Relaxed structures: F-43m GaP(110) on Pa-3 RuS2(100)

3 cells of GaP(110) on 2 of RuS2(100), with [001] along [010]; the film is strained by +3.4% and −2.5% in the plane and −0.7% along its normal. The learned potential PET-MAD placed the film on the substrate, for up to three pairs of terminations. DFT then relaxed up to 6 Å on each side of the interface, with the rest of the substrate held and the rest of the film rigid, and the same atoms of each slab alone.

The interface (30 Ga, 30 P, 32 Ru and 64 S atoms), relaxed in r2SCAN+rVV10:
156
Lattice="5.6178 0 0 0 11.2356 0 0 0 53.76" pbc="T T F"
S 4.988 0.564 6.911
S 3.441 3.375 6.916
S 4.988 6.182 6.911
S 3.441 8.993 6.916
Ru 5.586 2.696 7.613
Ru 2.845 5.503 7.615
Ru 5.586 8.313 7.613
Ru 2.845 11.121 7.615
S 2.179 2.099 8.118
S 0.631 4.908 8.12
S 2.179 7.717 8.118
S 0.631 10.526 8.12
S 4.995 2.156 9.683
S 3.435 4.965 9.686
S 4.995 7.774 9.683
S 3.435 10.583 9.686
Ru 2.824 2.804 10.326
Ru 5.607 5.613 10.326
Ru 2.824 8.422 10.326
Ru 5.607 11.231 10.326
S 2.17 0.631 10.967
S 0.641 3.44 10.965
S 2.17 6.249 10.967
S 0.641 9.058 10.965
S 4.989 0.629 12.509
S 3.438 3.438 12.509
S 4.989 6.247 12.509
S 3.438 9.055 12.509
Ru 2.809 0 13.138
Ru 0 2.809 13.138
Ru 2.809 5.618 13.138
Ru 0 8.427 13.138
S 2.18 2.18 13.767
S 0.629 4.989 13.767
S 2.18 7.798 13.767
S 0.629 10.607 13.767
S 4.989 2.18 15.318
S 3.438 4.989 15.318
S 4.989 7.798 15.318
S 3.438 10.607 15.318
Ru 0 0 15.947
Ru 2.809 2.809 15.947
Ru 0 5.618 15.947
Ru 2.809 8.427 15.947
S 2.18 0.629 16.576
S 0.629 3.438 16.576
S 2.18 6.247 16.576
S 0.629 9.055 16.576
S 4.989 0.629 18.127
S 3.438 3.438 18.127
S 4.989 6.247 18.127
S 3.438 9.055 18.127
Ru 2.809 0 18.756
Ru 0 2.809 18.756
Ru 2.809 5.618 18.756
Ru 0 8.427 18.756
S 2.18 2.18 19.385
S 0.629 4.989 19.385
S 2.18 7.798 19.385
S 0.629 10.607 19.385
S 4.989 2.18 20.936
S 3.438 4.989 20.936
S 4.989 7.798 20.936
S 3.438 10.607 20.936
Ru 0 0 21.565
Ru 2.809 2.809 21.565
Ru 0 5.618 21.565
Ru 2.809 8.427 21.565
S 2.18 0.629 22.194
S 0.629 3.438 22.194
S 2.18 6.247 22.194
S 0.629 9.055 22.194
S 4.997 0.628 23.726
S 3.441 3.429 23.746
S 3.446 9.058 23.741
S 4.994 6.246 23.757
Ru 2.814 11.231 24.341
Ru 0.006 2.805 24.392
Ru 2.823 5.608 24.41
Ru 5.617 8.416 24.362
S 0.641 10.594 24.948
S 2.183 2.181 24.999
S 0.645 4.981 25.046
S 2.184 7.796 25.03
S 3.499 4.923 26.54
S 3.418 10.636 26.53
S 4.989 2.107 26.573
S 4.985 7.811 26.567
Ru 0.008 11.204 27.113
Ru 2.817 2.733 27.216
Ru 0.005 5.574 27.199
Ru 2.787 8.47 27.231
S 2.093 0.586 27.749
S 0.7 3.457 27.784
S 0.625 9.07 27.8
S 2.299 6.365 27.868
Ga 4.822 0.298 29.402
P 3.509 2.296 29.498
P 3.838 5.967 29.464
P 3.416 9.561 29.471
Ga 5.072 3.891 29.74
Ga 5.041 8.027 29.73
P 0.701 0.308 31.344
Ga 2.177 2.141 31.395
Ga 2.342 5.942 31.437
Ga 2.165 9.706 31.408
P 0.899 4.107 31.511
P 0.872 7.764 31.501
Ga 5.051 0.317 33.312
P 3.607 2.175 33.307
P 3.608 9.692 33.309
Ga 5.037 4.047 33.358
P 3.658 5.934 33.363
Ga 5.032 7.82 33.361
P 0.816 0.317 35.244
Ga 2.232 2.189 35.244
P 0.816 4.063 35.244
Ga 2.232 5.935 35.244
P 0.816 7.808 35.244
Ga 2.232 9.68 35.244
Ga 5.041 0.317 37.152
P 3.624 2.19 37.152
Ga 5.041 4.062 37.152
P 3.624 5.935 37.152
Ga 5.041 7.807 37.152
P 3.624 9.68 37.152
P 0.816 0.317 39.061
Ga 2.232 2.189 39.06
P 0.816 4.063 39.061
Ga 2.232 5.935 39.06
P 0.816 7.808 39.061
Ga 2.232 9.68 39.06
Ga 5.041 0.317 40.969
P 3.624 2.19 40.969
Ga 5.041 4.062 40.969
P 3.624 5.935 40.969
Ga 5.041 7.807 40.969
P 3.624 9.68 40.969
P 0.792 0.317 42.889
Ga 2.22 2.189 42.853
P 0.792 4.062 42.889
Ga 2.22 5.934 42.853
P 0.792 7.807 42.889
Ga 2.22 9.679 42.853
P 3.628 2.186 44.771
P 3.628 5.931 44.771
P 3.628 9.677 44.771
Ga 5.042 0.313 44.853
Ga 5.042 4.059 44.853
Ga 5.042 7.804 44.853
Ga 1.848 2.183 46.264
Ga 1.848 5.928 46.264
Ga 1.848 9.673 46.264
P 0.674 0.31 46.874
P 0.674 4.055 46.874
P 0.674 7.8 46.874

The strained slab of F-43m GaP(110) alone (30 Ga and 30 P atoms), relaxed in r2SCAN+rVV10:
60
Lattice="5.6178 0 0 0 11.2356 0 0 0 30.72" pbc="T T F"
P 3.832 2.143 6.593
P 3.833 5.887 6.592
P 3.831 9.633 6.592
Ga 5.005 0.27 7.205
Ga 5.007 4.015 7.204
Ga 5.006 7.761 7.203
Ga 2.582 2.146 8.615
Ga 2.584 5.892 8.615
Ga 2.584 9.636 8.615
P 1.167 0.273 8.697
P 1.169 4.019 8.697
P 1.168 7.765 8.696
Ga 5.377 0.277 10.616
P 3.951 2.15 10.579
Ga 5.378 4.022 10.615
P 3.952 5.894 10.579
Ga 5.378 7.766 10.614
P 3.953 9.639 10.58
P 1.165 0.278 12.498
Ga 2.582 2.15 12.498
P 1.165 4.023 12.498
Ga 2.582 5.895 12.498
P 1.165 7.768 12.498
Ga 2.582 9.64 12.498
Ga 5.391 0.277 14.406
P 3.974 2.15 14.406
Ga 5.391 4.022 14.406
P 3.974 5.895 14.406
Ga 5.391 7.767 14.406
P 3.974 9.64 14.406
P 1.165 0.278 16.315
Ga 2.582 2.15 16.315
P 1.165 4.023 16.315
Ga 2.582 5.895 16.315
P 1.165 7.768 16.315
Ga 2.582 9.64 16.315
Ga 5.391 0.277 18.223
P 3.974 2.15 18.223
Ga 5.391 4.022 18.223
P 3.974 5.895 18.223
Ga 5.391 7.767 18.223
P 3.974 9.64 18.223
P 1.142 0.277 20.143
Ga 2.57 2.149 20.107
P 1.142 4.022 20.143
Ga 2.57 5.894 20.107
P 1.142 7.767 20.143
Ga 2.57 9.64 20.107
P 3.978 2.146 22.025
P 3.978 5.891 22.025
P 3.978 9.637 22.025
Ga 5.392 0.274 22.108
Ga 5.392 4.019 22.108
Ga 5.392 7.764 22.108
Ga 2.198 2.143 23.518
Ga 2.198 5.888 23.518
Ga 2.198 9.633 23.518
P 1.024 0.27 24.128
P 1.024 4.015 24.128
P 1.024 7.76 24.128
